Relaxed structures: Fm-3m TiN(100) on F-43m CdS(100)

4 cells of TiN(100) on 2 of CdS(100), with [01-1] along [001]; the film is strained by −2.1% and −2.1% in the plane and +0.9% along its normal. The learned potential PET-MAD placed the film on the substrate, for up to three pairs of terminations. DFT then relaxed up to 6 Å on each side of the interface, with the rest of the substrate held and the rest of the film rigid, and the same atoms of each slab alone.

The interface (16 Cd, 24 N, 16 S and 24 Ti atoms), relaxed in r2SCAN+rVV10:
80
Lattice="4.1451 4.1451 0 -4.1451 4.1451 0 0 0 48" pbc="T T F"
Cd 0.002 8.282 6.886
S -1.817 4.143 7.087
S 1.823 4.144 7.09
Cd -2.072 2.071 8.58
Cd -2.072 6.214 8.577
S 0.001 2.061 10.062
S 0 6.23 10.062
Cd 0 0 11.512
Cd 0 4.145 11.512
S -2.072 4.145 12.977
S 2.072 4.145 12.977
Cd -2.072 2.072 14.443
Cd 2.073 2.073 14.443
S 0 2.072 15.909
S 0 6.218 15.909
Cd 0 0 17.374
Cd 0 4.145 17.374
S -2.072 4.145 18.84
S 2.072 4.145 18.84
Cd -2.072 2.072 20.305
Cd 2.072 2.072 20.305
S 0 2.072 21.77
S 0 6.218 21.77
Cd 0 0 23.236
Cd 0 4.145 23.236
S -2.057 4.145 24.714
S 2.057 4.145 24.714
Cd -2.071 2.072 26.182
Cd -2.071 6.218 26.182
S 0.002 1.763 27.669
S 0.002 6.527 27.669
Cd -0.009 4.145 27.927
N 0.002 4.145 30.317
Ti 0.002 2.036 30.419
N -2.07 2.073 30.368
N -4.143 4.145 30.398
N -2.07 6.218 30.369
Ti 0.002 6.255 30.419
Ti -2.087 4.146 30.513
Ti 2.091 4.146 30.514
Ti -2.07 2.073 32.529
N 0.002 2.074 32.484
Ti -4.143 4.145 32.541
N -2.068 4.145 32.492
Ti 0.002 4.146 32.511
N 2.072 4.145 32.492
Ti -2.07 6.218 32.529
N 0.002 6.217 32.484
Ti 0.002 2.072 34.596
Ti -2.069 4.145 34.598
Ti 2.074 4.145 34.598
Ti 0.003 6.219 34.596
N -2.07 2.073 34.661
N -4.143 4.146 34.665
N 0.003 4.146 34.653
N -2.07 6.218 34.661
N 0.004 2.073 36.749
N -2.069 4.145 36.749
N 2.076 4.145 36.749
N 0.004 6.218 36.749
Ti -2.07 2.074 36.782
Ti -4.142 4.146 36.782
Ti 0.003 4.146 36.782
Ti -2.07 6.219 36.782
N -2.071 2.071 38.894
Ti 0 2.071 38.872
N -4.143 4.144 38.894
Ti -2.072 4.144 38.872
N 0.002 4.144 38.894
Ti 2.073 4.144 38.872
N -2.071 6.216 38.894
Ti 0 6.216 38.872
Ti -2.07 2.071 40.895
Ti -4.143 4.143 40.895
Ti 0.002 4.143 40.895
Ti -2.07 6.216 40.895
N 0.003 2.073 41.103
N -2.07 4.146 41.103
N 2.075 4.146 41.103
N 0.003 6.218 41.103

The strained slab of Fm-3m TiN(100) alone (24 N and 24 Ti atoms), relaxed in r2SCAN+rVV10:
48
Lattice="4.1451 4.1451 0 -4.1451 4.1451 0 0 0 24" pbc="T T F"
N -2.069 2.073 6.617
N -4.142 4.146 6.617
N 0.003 4.146 6.617
N -2.069 6.218 6.617
Ti 0.003 2.073 6.806
Ti -2.069 4.146 6.807
Ti 2.076 4.146 6.807
Ti 0.003 6.218 6.806
Ti -2.069 2.073 8.836
N 0.003 2.073 8.792
Ti -4.142 4.146 8.836
N -2.069 4.146 8.792
Ti 0.003 4.146 8.836
N 2.076 4.146 8.792
Ti -2.069 6.218 8.836
N 0.003 6.218 8.792
Ti 0.004 2.073 10.89
Ti -2.069 4.146 10.891
Ti 2.076 4.146 10.891
Ti 0.003 6.218 10.891
N -2.069 2.073 10.964
N -4.142 4.146 10.964
N 0.003 4.146 10.964
N -2.069 6.218 10.964
Ti -2.07 2.074 13.084
N 0.004 2.073 13.051
Ti -4.142 4.147 13.084
N -2.069 4.146 13.051
Ti 0.003 4.147 13.084
N 2.077 4.146 13.051
Ti -2.07 6.219 13.084
N 0.004 6.218 13.051
N -2.071 2.071 15.196
Ti 0 2.071 15.174
N -4.143 4.144 15.196
Ti -2.072 4.144 15.174
N 0.002 4.144 15.196
Ti 2.073 4.144 15.174
N -2.071 6.216 15.196
Ti 0 6.216 15.174
Ti -2.07 2.071 17.197
Ti -4.143 4.144 17.197
Ti 0.003 4.144 17.197
Ti -2.07 6.216 17.197
N 0.003 2.073 17.405
N -2.07 4.146 17.405
N 2.076 4.146 17.405
N 0.003 6.218 17.405

The interface (16 Cd, 24 N, 16 S and 24 Ti atoms), relaxed in r2SCAN+rVV10:
80
Lattice="4.1451 4.1451 0 -4.1451 4.1451 0 0 0 50.4" pbc="T T F"
S 1.972 4.136 7.336
Cd 2.097 2.537 9.095
Cd 2.101 5.748 9.083
S 0.008 2.068 10.498
S 0.016 6.221 10.495
Cd -4.126 4.144 11.972
Cd -0.021 4.146 11.966
S -2.072 4.145 13.424
S 2.072 4.145 13.424
Cd -2.072 2.072 14.89
Cd 2.073 2.073 14.89
S 0 2.072 16.355
S 0 6.218 16.355
Cd 0 0 17.821
Cd 0 4.145 17.821
S -2.072 4.145 19.286
S 2.072 4.145 19.286
Cd -2.072 2.072 20.752
Cd 2.072 2.072 20.752
S 0 2.072 22.217
S 0 6.218 22.217
Cd 0 0 23.683
Cd 0 4.145 23.683
S -2.072 4.145 25.148
S 2.072 4.145 25.148
Cd -2.078 2.117 26.601
Cd -2.078 6.173 26.602
S -0.006 2.076 28.038
S -0.005 6.22 28.038
Cd 0.634 4.148 29.429
Cd 3.501 4.148 29.427
S -2.079 4.149 29.904
Ti -2.083 4.15 32.079
Ti 2.062 4.15 32.347
N 2.061 2.085 32.416
N -0.009 4.15 32.396
N 4.132 4.15 32.395
N 2.061 6.215 32.416
Ti -0.011 2.078 32.493
Ti -0.011 6.222 32.493
Ti -2.084 2.088 34.528
N -0.011 2.078 34.491
Ti 2.061 2.068 34.528
Ti -0.015 4.15 34.527
N -2.084 4.15 34.507
N 2.061 4.15 34.47
Ti 4.138 4.15 34.527
N -0.011 6.223 34.491
Ti -0.012 2.078 36.596
Ti -2.084 4.15 36.648
Ti 2.061 4.15 36.622
Ti -0.011 6.223 36.596
N 2.061 2.075 36.673
N -0.015 4.15 36.673
N 4.137 4.15 36.673
N 2.061 6.226 36.673
N -0.01 2.078 38.772
Ti 2.061 2.079 38.805
N -2.083 4.15 38.772
Ti -0.011 4.151 38.805
N 2.062 4.15 38.772
Ti 4.134 4.151 38.805
N -0.01 6.223 38.772
Ti 2.061 6.224 38.805
Ti -0.014 2.076 40.895
N 2.06 2.076 40.917
Ti -2.087 4.149 40.895
N -0.013 4.148 40.917
Ti 2.058 4.149 40.895
N 4.133 4.148 40.917
Ti -0.014 6.221 40.895
N 2.06 6.221 40.917
Ti 2.061 2.076 42.918
Ti -0.012 4.148 42.918
Ti 4.133 4.148 42.918
Ti 2.061 6.221 42.918
N -0.012 2.078 43.126
N -2.084 4.15 43.126
N 2.061 4.15 43.126
N -0.012 6.223 43.126
